Relaxed structures: I4/mcm Ta5Ge3(110) on P3121 AlAsO4(10-12)

2 cells of Ta5Ge3(110) on 1 of AlAsO4(10-12), with [001] along [1-210]; the film is strained by −0.9% and −3.6% in the plane and +1.6% along its normal. The learned potential PET-MAD placed the film on the substrate, for up to three pairs of terminations. DFT then relaxed up to 6 Å on each side of the interface, with the rest of the substrate held and the rest of the film rigid, and the same atoms of each slab alone.

The interface (18 Al, 18 As, 24 Ge, 72 O and 40 Ta atoms), relaxed in r2SCAN+rVV10:
172
Lattice="4.9585 0 0 0 14.1191 0 0 0 50.4" pbc="T T F"
O 1.952 10.131 7.537
O 4.357 2.994 7.647
Al 1.204 10.624 8.992
As 3.777 3.529 9.055
O 1.302 12.415 9.095
O 2.121 3.3 9.326
O 4.474 10.21 9.285
O 4.05 5.206 9.379
As 0.341 13.622 9.776
O 1.412 0.66 10.427
O 4.495 2.81 10.445
O 2.016 9.915 10.427
Al 1.228 2.438 10.52
As 3.634 9.521 10.544
O 3.898 7.851 10.576
Al 3.548 6.181 10.659
O 4.324 12.903 10.976
O 1.872 5.862 11.098
O 4.163 10.066 12.049
O 1.779 2.931 12.125
O 4.462 5.811 12.459
As 1.164 6.375 12.512
Al 3.608 13.386 12.503
O 3.748 1.005 12.595
O 1.234 8.024 12.613
O 1.964 12.819 12.687
As 2.744 2.165 13.249
Al 0.2 9.298 13.245
O 1.958 5.67 13.806
O 4.48 12.693 13.858
O 3.716 3.352 13.952
Al 3.6 5.103 13.976
O 1.241 10.488 13.952
As 1.114 12.169 13.985
O 1.759 1.397 14.372
O 4.201 8.425 14.43
O 4.238 5.591 15.524
O 1.722 12.683 15.466
Al 1.12 1.886 15.92
O 1.236 3.636 15.944
As 3.593 8.939 15.911
O 3.72 10.62 15.944
O 2.001 8.415 16.038
O 4.437 1.319 16.09
As 0.252 4.8 16.652
Al 2.718 11.86 16.652
O 4.437 8.282 17.214
O 2.001 1.185 17.266
As 3.593 0.662 17.393
O 1.236 5.964 17.361
Al 1.12 7.715 17.384
O 3.72 13.1 17.36
O 4.238 4.009 17.78
O 1.722 11.037 17.839
O 4.201 1.176 18.874
O 1.759 8.204 18.933
Al 3.6 4.498 19.328
As 1.114 11.551 19.319
O 3.716 6.249 19.352
O 4.48 11.027 19.447
O 1.241 13.232 19.352
O 1.958 3.931 19.499
Al 0.239 0.353 20.061
As 2.731 7.412 20.061
O 1.958 10.894 20.623
O 4.48 3.798 20.675
O 1.241 1.593 20.769
As 1.114 3.274 20.802
O 3.716 8.576 20.769
Al 3.6 10.327 20.793
O 1.759 6.621 21.188
O 4.201 13.649 21.247
O 1.722 3.788 22.282
O 4.238 10.816 22.341
As 3.593 0.044 22.728
Al 1.12 7.11 22.737
O 3.72 1.725 22.761
O 1.236 8.861 22.76
O 4.431 6.477 22.87
O 2.001 13.639 22.855
Al 2.69 2.918 23.446
As 0.254 10.048 23.471
O 4.441 13.537 24.011
O 3.632 4.184 24.203
As 3.668 5.844 24.226
O 1.206 11.218 24.186
Al 1.122 12.999 24.217
O 2.005 6.408 24.285
O 1.803 2.008 24.643
O 4.271 9.224 24.596
O 4.452 6.409 25.588
O 1.774 13.633 25.69
O 0.986 4.181 25.848
O 3.463 11.589 25.93
As 1.208 2.549 26.1
Al 1.114 5.902 26.126
Al 3.561 9.874 26.076
O 4.718 1.821 26.447
O 2.106 9.059 26.466
As 2.326 12.501 26.873
O 2.277 2.219 27.425
O 4.651 9.632 27.446
O 2.203 5.921 27.463
As 0.989 8.29 27.549
O 3.659 13.556 27.666
Al 3.863 1.209 27.859
O 0.656 0.446 29.1
O 3.472 7.858 29.256
Ta 2.167 5.626 29.353
Ta 2.137 2.77 29.5
Ge 4.657 4.233 29.513
Ta 4.552 9.831 29.475
Ta 4.424 12.8 29.477
Ge 2.05 11.269 29.585
Ta 2.009 8.729 30.424
Ta 4.534 1.696 30.522
Ta 4.658 6.737 30.522
Ta 2.033 13.8 30.547
Ge 2.108 1.864 32.014
Ta 0.874 4.208 32.022
Ta 3.368 4.199 32.008
Ge 2.123 6.54 31.955
Ge 4.557 8.93 32.029
Ta 0.842 11.266 32.041
Ta 3.307 11.261 32.025
Ge 4.55 13.611 32.02
Ta 4.58 6.704 33.445
Ta 2.079 8.749 33.436
Ta 4.571 1.712 33.466
Ta 2.07 13.766 33.458
Ge 4.583 4.209 34.412
Ge 2.086 11.256 34.423
Ta 2.096 2.777 34.547
Ta 2.105 5.631 34.528
Ta 4.558 12.683 34.541
Ta 4.564 9.831 34.552
Ge 0.848 0.669 35.617
Ge 3.328 0.67 35.617
Ge 0.848 7.73 35.617
Ge 3.327 7.729 35.617
Ta 4.569 2.787 36.691
Ta 4.568 5.612 36.693
Ta 2.089 9.847 36.691
Ta 2.088 12.671 36.693
Ge 2.09 4.2 36.834
Ge 4.569 11.26 36.834
Ta 2.088 1.698 37.768
Ta 2.089 6.702 37.769
Ta 4.567 8.758 37.768
Ta 4.568 13.762 37.769
Ge 4.565 1.85 39.23
Ta 0.856 4.199 39.244
Ta 3.321 4.201 39.242
Ge 4.567 6.551 39.229
Ge 2.086 8.909 39.23
Ta 0.842 11.26 39.242
Ta 3.336 11.258 39.244
Ge 2.088 13.611 39.229
Ta 2.091 1.703 40.661
Ta 2.095 6.694 40.662
Ta 4.57 8.763 40.661
Ta 4.574 13.753 40.662
Ta 4.573 2.771 41.732
Ge 2.096 4.2 41.714
Ta 4.574 5.627 41.73
Ta 2.093 9.83 41.732
Ge 4.575 11.259 41.714
Ta 2.095 12.687 41.73
Ge 0.855 0.67 42.908
Ge 3.334 0.669 42.906
Ge 0.855 7.728 42.906
Ge 3.334 7.73 42.908

The slab of P3121 AlAsO4(10-12) alone (18 Al, 18 As and 72 O atoms), relaxed in r2SCAN+rVV10:
108
Lattice="4.9585 0 0 0 14.1191 0 0 0 35.84" pbc="T T F"
O 1.952 10.131 7.099
O 4.357 2.994 7.21
As 3.777 3.529 8.617
Al 1.204 10.624 8.555
O 1.302 12.415 8.657
O 4.474 10.21 8.848
O 2.121 3.3 8.889
O 4.05 5.206 8.941
As 0.341 13.622 9.339
O 1.412 0.66 9.99
O 4.495 2.81 10.008
O 2.016 9.915 9.989
Al 1.228 2.438 10.082
O 3.898 7.851 10.139
As 3.634 9.521 10.106
Al 3.548 6.181 10.222
O 4.324 12.903 10.538
O 1.872 5.862 10.661
O 4.163 10.066 11.612
O 1.779 2.931 11.687
O 4.462 5.811 12.021
As 1.164 6.375 12.075
Al 3.608 13.386 12.065
O 3.748 1.005 12.157
O 1.234 8.024 12.175
O 1.964 12.819 12.249
As 2.744 2.165 12.812
Al 0.2 9.298 12.808
O 1.958 5.67 13.368
O 4.48 12.693 13.42
O 3.716 3.352 13.515
Al 3.6 5.103 13.538
O 1.241 10.488 13.514
As 1.114 12.169 13.548
O 1.759 1.397 13.934
O 4.201 8.425 13.993
O 1.722 12.683 15.028
O 4.238 5.591 15.087
Al 1.12 1.886 15.482
O 1.236 3.636 15.506
As 3.593 8.939 15.473
O 3.72 10.62 15.507
O 2.001 8.415 15.601
O 4.437 1.319 15.653
As 0.252 4.8 16.215
Al 2.718 11.86 16.215
O 2.001 1.185 16.829
O 4.437 8.282 16.777
O 1.236 5.964 16.923
Al 1.12 7.715 16.947
O 3.72 13.1 16.923
As 3.593 0.662 16.956
O 4.238 4.009 17.342
O 1.722 11.037 17.401
O 4.201 1.176 18.436
O 1.759 8.204 18.495
Al 3.6 4.498 18.891
O 3.716 6.249 18.915
As 1.114 11.551 18.882
O 1.241 13.232 18.915
O 4.48 11.027 19.009
O 1.958 3.931 19.061
Al 0.239 0.353 19.623
As 2.731 7.412 19.623
O 4.48 3.798 20.237
O 1.958 10.894 20.185
O 1.241 1.593 20.331
O 3.716 8.576 20.331
As 1.114 3.274 20.364
Al 3.6 10.327 20.355
O 1.759 6.621 20.751
O 4.201 13.649 20.809
O 1.722 3.788 21.845
O 4.238 10.816 21.904
As 3.593 0.044 22.29
O 3.72 1.725 22.323
Al 1.12 7.11 22.299
O 1.236 8.861 22.323
O 4.404 6.543 22.406
O 2.001 13.639 22.417
Al 2.678 2.908 23.035
As 0.274 10.059 23.032
O 3.722 4.19 23.631
O 4.461 13.526 23.574
As 3.639 5.837 23.72
O 1.283 11.22 23.659
O 1.972 6.384 23.789
Al 1.145 12.961 23.805
O 1.657 2.15 24.206
O 4.268 9.292 24.153
O 4.352 6.359 25.126
O 1.897 13.436 25.293
Al 1.056 6.025 25.602
As 1.125 2.69 25.713
O 1.414 4.358 25.669
O 4.46 2.325 25.821
O 2.025 9.413 25.808
Al 3.715 9.818 25.759
O 3.894 11.578 25.846
As 2.799 12.7 26.567
O 1.581 7.013 26.856
O 4.602 8.908 26.93
O 1.97 2.01 26.962
As 1.302 8.687 27.191
O 3.797 13.941 27.17
Al 3.657 1.584 27.262
O 1.897 9.231 28.596
O 4.45 2.188 28.658

The strained slab of I4/mcm Ta5Ge3(110) alone (24 Ge and 40 Ta atoms), relaxed in r2SCAN+rVV10:
64
Lattice="4.9585 0 0 0 14.1191 0 0 0 26.88" pbc="T T F"
Ge 4.5 4.159 6.653
Ge 2.021 11.218 6.653
Ta 2.021 2.7 6.832
Ta 2.021 5.617 6.833
Ta 4.5 9.76 6.833
Ta 4.5 12.677 6.832
Ta 4.5 1.616 7.782
Ta 4.5 6.701 7.782
Ta 2.021 8.676 7.782
Ta 2.021 13.761 7.782
Ta 0.777 4.159 9.221
Ta 3.264 4.159 9.221
Ta 0.785 11.218 9.221
Ta 3.256 11.219 9.221
Ge 2.02 1.815 9.273
Ge 2.021 6.503 9.274
Ge 4.5 8.874 9.273
Ge 4.5 13.563 9.274
Ta 4.5 1.665 10.694
Ta 4.5 6.653 10.694
Ta 2.021 8.724 10.694
Ta 2.02 13.713 10.694
Ge 4.5 4.159 11.638
Ge 2.02 11.219 11.638
Ta 2.02 2.733 11.799
Ta 2.02 5.584 11.799
Ta 4.5 9.793 11.799
Ta 4.5 12.643 11.799
Ge 0.78 0.628 12.859
Ge 3.26 0.629 12.859
Ge 0.781 7.689 12.859
Ge 3.26 7.688 12.859
Ta 4.501 2.746 13.933
Ta 4.5 5.571 13.935
Ta 2.022 9.806 13.933
Ta 2.021 12.63 13.935
Ge 2.022 4.159 14.075
Ge 4.501 11.219 14.075
Ta 2.02 1.657 15.01
Ta 2.021 6.661 15.011
Ta 4.5 8.717 15.01
Ta 4.501 13.721 15.011
Ge 4.497 1.809 16.472
Ta 0.789 4.157 16.486
Ta 3.253 4.16 16.484
Ge 4.5 6.51 16.471
Ge 2.018 8.868 16.472
Ta 0.774 11.219 16.484
Ta 3.268 11.217 16.486
Ge 2.02 13.569 16.471
Ta 2.023 1.662 17.903
Ta 2.027 6.653 17.904
Ta 4.503 8.722 17.903
Ta 4.506 13.712 17.904
Ta 4.505 2.73 18.974
Ge 2.028 4.159 18.956
Ta 4.507 5.586 18.972
Ta 2.026 9.789 18.974
Ge 4.508 11.218 18.956
Ta 2.027 12.646 18.972
Ge 3.266 0.628 20.148
Ge 0.787 7.687 20.148
Ge 0.787 0.629 20.15
Ge 3.266 7.689 20.15

The interface (18 Al, 18 As, 24 Ge, 72 O and 40 Ta atoms), relaxed in r2SCAN+rVV10:
172
Lattice="4.9585 0 0 0 14.1191 0 0 0 50.4" pbc="T T F"
O 1.952 10.131 7.239
O 4.357 2.994 7.349
Al 1.204 10.624 8.694
As 3.777 3.529 8.757
O 1.302 12.415 8.797
O 2.121 3.3 9.029
O 4.474 10.21 8.988
O 4.05 5.206 9.081
As 0.341 13.622 9.479
O 1.412 0.66 10.13
O 4.495 2.81 10.148
O 2.016 9.915 10.129
Al 1.228 2.438 10.222
As 3.634 9.521 10.246
O 3.898 7.851 10.279
Al 3.548 6.181 10.362
O 4.324 12.903 10.678
O 1.872 5.862 10.8
O 1.779 2.931 11.827
O 4.163 10.066 11.752
O 4.462 5.811 12.161
As 1.164 6.375 12.215
Al 3.608 13.386 12.205
O 3.748 1.005 12.297
O 1.234 8.024 12.315
O 1.964 12.819 12.389
Al 0.2 9.298 12.948
As 2.744 2.165 12.952
O 1.958 5.67 13.508
O 4.48 12.693 13.56
O 3.716 3.352 13.655
Al 3.6 5.103 13.678
O 1.241 10.488 13.654
As 1.114 12.169 13.687
O 1.759 1.397 14.074
O 4.201 8.425 14.133
O 4.238 5.591 15.227
O 1.722 12.683 15.168
Al 1.12 1.886 15.623
O 1.236 3.636 15.646
As 3.593 8.939 15.613
O 3.72 10.62 15.646
O 2.001 8.415 15.741
O 4.437 1.319 15.793
As 0.252 4.8 16.355
Al 2.718 11.86 16.355
O 4.437 8.282 16.917
O 2.001 1.185 16.969
As 3.593 0.662 17.096
O 1.236 5.964 17.063
Al 1.12 7.715 17.087
O 3.72 13.1 17.063
O 4.238 4.009 17.482
O 1.722 11.037 17.541
O 4.201 1.176 18.576
O 1.759 8.204 18.635
Al 3.6 4.498 19.031
As 1.114 11.551 19.022
O 3.716 6.249 19.055
O 4.48 11.027 19.149
O 1.241 13.232 19.055
O 1.958 3.931 19.201
Al 0.239 0.353 19.763
As 2.731 7.412 19.763
O 1.958 10.894 20.325
O 4.48 3.798 20.377
O 1.241 1.593 20.471
As 1.114 3.274 20.504
O 3.716 8.576 20.471
Al 3.6 10.327 20.495
O 1.759 6.621 20.891
O 4.201 13.649 20.95
O 1.722 3.788 21.985
O 4.238 10.816 22.044
As 3.593 0.044 22.43
Al 1.12 7.11 22.439
O 3.72 1.725 22.463
O 1.236 8.861 22.463
O 2.001 13.639 22.557
O 4.444 6.537 22.707
Al 2.692 2.949 23.17
As 0.248 10.025 23.154
O 4.454 13.489 23.703
O 1.98 6.356 23.772
O 3.679 4.178 23.926
O 1.187 11.176 23.935
Al 1.146 12.955 23.923
As 3.563 5.854 23.958
O 4.203 9.204 24.219
O 1.556 2.238 24.293
O 1.908 13.461 25.413
O 4.049 6.312 25.505
O 4.274 1.734 25.665
O 1.916 8.717 25.699
Al 3.461 9.605 25.73
As 0.822 2.47 25.768
O 3.437 11.294 26.061
O 0.695 4.091 26.167
As 2.248 12.362 26.749
Al 4.683 5.365 26.87
Al 3.323 1.061 26.969
O 1.739 1.778 26.987
As 1.01 8.223 27.011
O 4.452 8.89 27.011
O 0.927 6.582 27.451
O 3.362 13.524 27.561
O 4.172 1.572 28.444
O 1.939 8.667 28.379
Ge 3.173 4.939 28.844
Ge 0.568 11.896 29.057
Ta 4.272 14.053 29.755
Ta 1.808 6.997 29.895
Ta 4.272 2.818 29.984
Ta 1.75 9.873 30.057
Ge 1.716 1.386 30.16
Ge 4.277 8.436 30.163
Ta 1.767 3.959 30.905
Ta 4.418 5.945 31.039
Ta 1.897 12.999 31.009
Ta 4.168 10.934 31.078
Ge 1.889 6.122 32.428
Ge 4.336 13.212 32.394
Ta 0.553 1.445 32.532
Ta 3.029 1.406 32.493
Ge 4.241 3.772 32.482
Ta 0.566 8.444 32.532
Ta 3.048 8.501 32.533
Ge 1.741 10.832 32.512
Ta 1.781 3.939 33.936
Ta 4.265 11.017 33.946
Ta 1.805 13.045 33.941
Ta 4.303 5.973 33.955
Ge 1.802 1.428 34.89
Ge 4.281 8.488 34.89
Ta 4.279 0.018 35.03
Ta 4.282 2.841 35.032
Ta 1.8 7.077 35.03
Ta 1.803 9.901 35.032
Ge 0.562 4.958 36.107
Ge 3.041 4.96 36.107
Ge 0.561 12.019 36.107
Ge 3.041 12.018 36.107
Ta 1.802 0.017 37.184
Ta 1.803 2.842 37.182
Ta 4.281 7.076 37.184
Ta 4.282 9.901 37.182
Ge 4.282 1.428 37.324
Ge 1.803 8.488 37.324
Ta 4.278 3.926 38.268
Ta 1.805 5.99 38.27
Ta 1.799 10.985 38.268
Ta 4.285 13.049 38.27
Ta 0.559 1.418 39.736
Ta 3.049 1.442 39.743
Ge 1.775 3.777 39.701
Ge 4.304 6.139 39.698
Ta 0.57 8.502 39.743
Ta 3.038 8.477 39.736
Ge 4.254 10.836 39.701
Ge 1.825 13.199 39.698
Ta 4.229 3.951 41.163
Ta 1.868 5.972 41.156
Ta 1.75 11.011 41.163
Ta 4.347 13.032 41.156
Ge 4.294 1.429 42.215
Ta 1.808 2.879 42.19
Ta 4.291 7.035 42.188
Ge 1.815 8.488 42.215
Ta 4.288 9.938 42.19
Ta 1.812 14.094 42.188
Ge 0.572 4.961 43.293
Ge 3.051 12.02 43.293

The strained slab of I4/mcm Ta5Ge3(110) alone (24 Ge and 40 Ta atoms), relaxed in r2SCAN+rVV10:
64
Lattice="4.9585 0 0 0 14.1191 0 0 0 28" pbc="T T F"
Ge 3.083 4.993 6.819
Ge 0.604 12.052 6.819
Ge 1.844 1.463 7.818
Ge 4.323 8.522 7.818
Ta 4.307 2.929 7.907
Ta 1.86 7.056 7.907
Ta 1.828 9.989 7.907
Ta 4.339 14.116 7.907
Ta 1.774 3.977 8.93
Ta 4.393 6.008 8.93
Ta 4.253 11.036 8.93
Ta 1.914 13.068 8.93
Ta 3.076 1.443 10.376
Ta 0.611 1.483 10.376
Ge 4.287 3.813 10.387
Ge 1.879 6.173 10.386
Ta 0.597 8.503 10.376
Ta 3.09 8.542 10.376
Ge 1.808 10.872 10.387
Ge 4.358 13.232 10.386
Ta 1.842 3.971 11.844
Ta 4.323 6.015 11.844
Ta 4.322 11.03 11.844
Ta 1.844 13.074 11.844
Ge 1.843 1.462 12.782
Ge 4.323 8.522 12.782
Ta 4.321 0.052 12.923
Ta 4.324 2.875 12.925
Ta 1.842 7.111 12.923
Ta 1.845 9.935 12.925
Ge 0.604 4.992 14
Ge 3.083 4.994 14
Ge 0.603 12.053 14
Ge 3.083 12.052 14
Ta 1.843 0.051 15.076
Ta 1.845 2.876 15.074
Ta 4.323 7.11 15.076
Ta 4.324 9.935 15.074
Ge 4.324 1.462 15.216
Ge 1.845 8.522 15.216
Ta 4.32 3.96 16.161
Ta 1.847 6.024 16.162
Ta 1.841 11.019 16.161
Ta 4.327 13.084 16.162
Ta 0.601 1.452 17.629
Ta 3.091 1.476 17.635
Ge 1.817 3.811 17.593
Ge 4.346 6.173 17.59
Ta 0.612 8.536 17.635
Ta 3.08 8.511 17.629
Ge 4.296 10.87 17.593
Ge 1.867 13.233 17.59
Ta 1.91 6.006 19.048
Ta 4.389 13.066 19.048
Ta 4.271 3.985 19.055
Ta 1.792 11.045 19.055
Ta 1.854 0.009 20.08
Ge 4.336 1.463 20.107
Ta 1.85 2.913 20.082
Ta 4.333 7.069 20.08
Ge 1.857 8.522 20.107
Ta 4.33 9.973 20.082
Ge 0.614 4.995 21.186
Ge 3.093 12.054 21.186

The interface (18 Al, 18 As, 24 Ge, 72 O and 40 Ta atoms), relaxed in r2SCAN+rVV10:
172
Lattice="4.9585 0 0 0 14.1191 0 0 0 50.4" pbc="T T F"
O 1.952 10.131 7.495
O 4.357 2.994 7.605
Al 1.204 10.624 8.95
As 3.777 3.529 9.013
O 1.302 12.415 9.052
O 4.474 10.21 9.243
O 2.121 3.3 9.284
O 4.05 5.206 9.337
As 0.341 13.622 9.734
O 1.412 0.66 10.385
O 4.495 2.81 10.403
O 2.016 9.915 10.384
Al 1.228 2.438 10.477
O 3.898 7.851 10.534
As 3.634 9.521 10.501
Al 3.548 6.181 10.617
O 4.324 12.903 10.933
O 1.872 5.862 11.056
O 4.163 10.066 12.007
O 1.779 2.931 12.082
O 4.462 5.811 12.416
As 1.164 6.375 12.47
Al 3.608 13.386 12.46
O 3.748 1.005 12.552
O 1.234 8.024 12.57
O 1.964 12.819 12.644
As 2.744 2.165 13.207
Al 0.2 9.298 13.203
O 1.958 5.67 13.763
O 4.48 12.693 13.815
O 3.716 3.352 13.91
Al 3.6 5.103 13.933
O 1.241 10.488 13.909
As 1.114 12.169 13.943
O 1.759 1.397 14.329
O 4.201 8.425 14.388
O 1.722 12.683 15.423
O 4.238 5.591 15.482
Al 1.12 1.886 15.878
O 1.236 3.636 15.901
As 3.593 8.939 15.868
O 3.72 10.62 15.902
O 4.437 1.319 16.048
O 2.001 8.415 15.996
As 0.252 4.8 16.61
Al 2.718 11.86 16.61
O 2.001 1.185 17.224
O 4.437 8.282 17.172
O 1.236 5.964 17.318
Al 1.12 7.715 17.342
O 3.72 13.1 17.318
As 3.593 0.662 17.351
O 4.238 4.009 17.738
O 1.722 11.037 17.796
O 4.201 1.176 18.832
O 1.759 8.204 18.89
Al 3.6 4.498 19.286
O 3.716 6.249 19.31
As 1.114 11.551 19.277
O 1.241 13.232 19.31
O 4.48 11.027 19.404
O 1.958 3.931 19.456
Al 0.239 0.353 20.018
As 2.731 7.412 20.018
O 4.48 3.798 20.632
O 1.958 10.894 20.58
O 1.241 1.593 20.726
O 3.716 8.576 20.727
As 1.114 3.274 20.759
Al 3.6 10.327 20.75
O 1.759 6.621 21.146
O 4.201 13.649 21.205
O 1.722 3.788 22.24
O 4.238 10.816 22.299
As 3.593 0.044 22.685
O 3.72 1.725 22.718
Al 1.12 7.11 22.694
O 1.236 8.861 22.718
O 2.001 13.639 22.812
O 4.441 6.607 22.966
Al 2.729 2.976 23.407
As 0.282 10.055 23.4
O 3.774 4.214 24.049
O 2.021 6.409 24.046
O 1.304 11.201 24.048
O 4.464 13.527 23.961
As 3.599 5.87 24.216
Al 1.14 12.949 24.197
O 4.293 9.327 24.599
O 1.685 2.301 24.664
O 1.826 13.406 25.715
O 4.165 6.258 25.751
As 1.217 2.923 26.142
Al 3.693 10.031 26.079
O 4.008 11.726 26.095
O 1.579 4.566 26.192
O 4.53 2.818 26.447
O 1.991 9.905 26.516
Al 0.535 5.832 26.808
O 4.051 0.104 26.92
O 1.555 7.261 26.883
As 2.98 12.888 26.863
O 1.99 2.119 27.396
As 1.162 8.782 27.425
O 4.483 9.129 27.39
Al 3.689 1.681 27.475
O 1.651 8.866 29.063
O 4.059 1.818 29.188
Ge 0.243 5.379 29.317
Ge 0.264 12.393 29.539
Ge 2.745 12.399 29.469
Ge 2.743 5.343 29.588
Ta 3.986 3.242 30.642
Ta 3.997 0.383 30.678
Ta 1.535 7.478 30.687
Ta 1.54 10.32 30.671
Ge 4.034 8.887 30.841
Ge 1.538 1.826 30.865
Ta 1.47 4.324 31.664
Ta 4.03 6.398 31.683
Ta 3.988 11.363 31.718
Ta 1.529 13.449 31.68
Ta 0.283 1.824 33.214
Ta 2.763 1.818 33.222
Ge 3.986 4.191 33.157
Ge 1.532 6.507 33.172
Ta 0.288 8.878 33.227
Ta 2.766 8.882 33.215
Ge 1.51 11.251 33.174
Ge 4.01 13.57 33.179
Ta 1.516 4.33 34.664
Ta 4.007 6.363 34.661
Ta 3.997 11.386 34.67
Ta 1.53 13.431 34.672
Ge 1.522 1.819 35.594
Ge 4.001 8.879 35.594
Ta 4.002 0.406 35.736
Ta 4 3.23 35.734
Ta 1.523 7.466 35.736
Ta 1.521 10.29 35.734
Ge 0.282 5.347 36.811
Ge 2.761 5.349 36.811
Ge 0.282 12.408 36.811
Ge 2.761 12.407 36.811
Ta 1.523 0.406 37.886
Ta 1.522 3.231 37.888
Ta 4.003 7.465 37.886
Ta 4.001 10.29 37.888
Ge 3.999 1.822 38.033
Ge 1.52 8.882 38.033
Ta 4.002 4.315 38.983
Ta 1.522 6.386 38.981
Ta 1.523 11.375 38.983
Ta 4.001 13.446 38.981
Ge 1.521 4.172 40.39
Ge 3.996 6.527 40.392
Ge 4 11.232 40.39
Ge 1.517 13.587 40.392
Ta 0.276 1.82 40.451
Ta 2.769 1.818 40.455
Ta 0.289 8.877 40.455
Ta 2.755 8.88 40.451
Ta 4.008 4.349 41.877
Ta 1.523 6.346 41.878
Ta 1.529 11.409 41.877
Ta 4.002 13.405 41.878
Ta 1.522 0.407 42.831
Ta 1.526 3.235 42.827
Ta 4.002 7.467 42.831
Ta 4.005 10.294 42.827
Ge 4.009 1.813 42.944
Ge 1.53 8.873 42.944

The strained slab of I4/mcm Ta5Ge3(110) alone (24 Ge and 40 Ta atoms), relaxed in r2SCAN+rVV10:
64
Lattice="4.9585 0 0 0 14.1191 0 0 0 26.88" pbc="T T F"
Ge 0.288 5.368 6.742
Ge 2.767 5.368 6.741
Ge 0.288 12.427 6.741
Ge 2.767 12.427 6.742
Ge 1.527 1.838 7.848
Ge 4.006 8.898 7.848
Ta 4.006 0.396 7.926
Ta 4.006 3.28 7.926
Ta 1.527 7.456 7.926
Ta 1.527 10.339 7.926
Ta 1.527 4.32 8.938
Ta 4.006 6.415 8.938
Ta 4.006 11.38 8.938
Ta 1.527 13.475 8.938
Ta 0.29 1.838 10.402
Ta 2.763 1.838 10.403
Ge 4.005 4.203 10.395
Ge 1.527 6.532 10.395
Ta 0.284 8.897 10.403
Ta 2.769 8.897 10.402
Ge 1.526 11.263 10.395
Ge 4.006 13.592 10.395
Ta 1.526 4.344 11.872
Ta 4.006 6.392 11.872
Ta 4.005 11.403 11.872
Ta 1.527 13.451 11.872
Ge 1.526 1.838 12.803
Ge 4.005 8.898 12.803
Ta 4.006 0.425 12.945
Ta 4.004 3.249 12.943
Ta 1.527 7.485 12.945
Ta 1.525 10.309 12.943
Ge 0.286 5.367 14.02
Ge 2.766 5.368 14.02
Ge 0.286 12.427 14.02
Ge 2.765 12.426 14.02
Ta 1.527 0.425 15.094
Ta 1.526 3.25 15.096
Ta 4.007 7.484 15.094
Ta 4.005 10.309 15.096
Ge 4.003 1.841 15.242
Ge 1.524 8.901 15.242
Ta 4.006 4.335 16.191
Ta 1.526 6.405 16.19
Ta 1.527 11.394 16.191
Ta 4.005 13.465 16.19
Ge 1.525 4.191 17.599
Ge 4 6.547 17.601
Ge 4.004 11.251 17.599
Ge 1.521 13.606 17.601
Ta 0.28 1.839 17.66
Ta 2.773 1.837 17.664
Ta 0.294 8.897 17.664
Ta 2.759 8.899 17.66
Ta 4.012 4.369 19.085
Ta 1.527 6.365 19.087
Ta 1.533 11.428 19.085
Ta 4.006 13.424 19.087
Ta 1.526 0.426 20.039
Ta 1.53 3.254 20.036
Ta 4.006 7.486 20.039
Ta 4.009 10.314 20.036
Ge 4.013 1.832 20.152
Ge 1.534 8.892 20.152
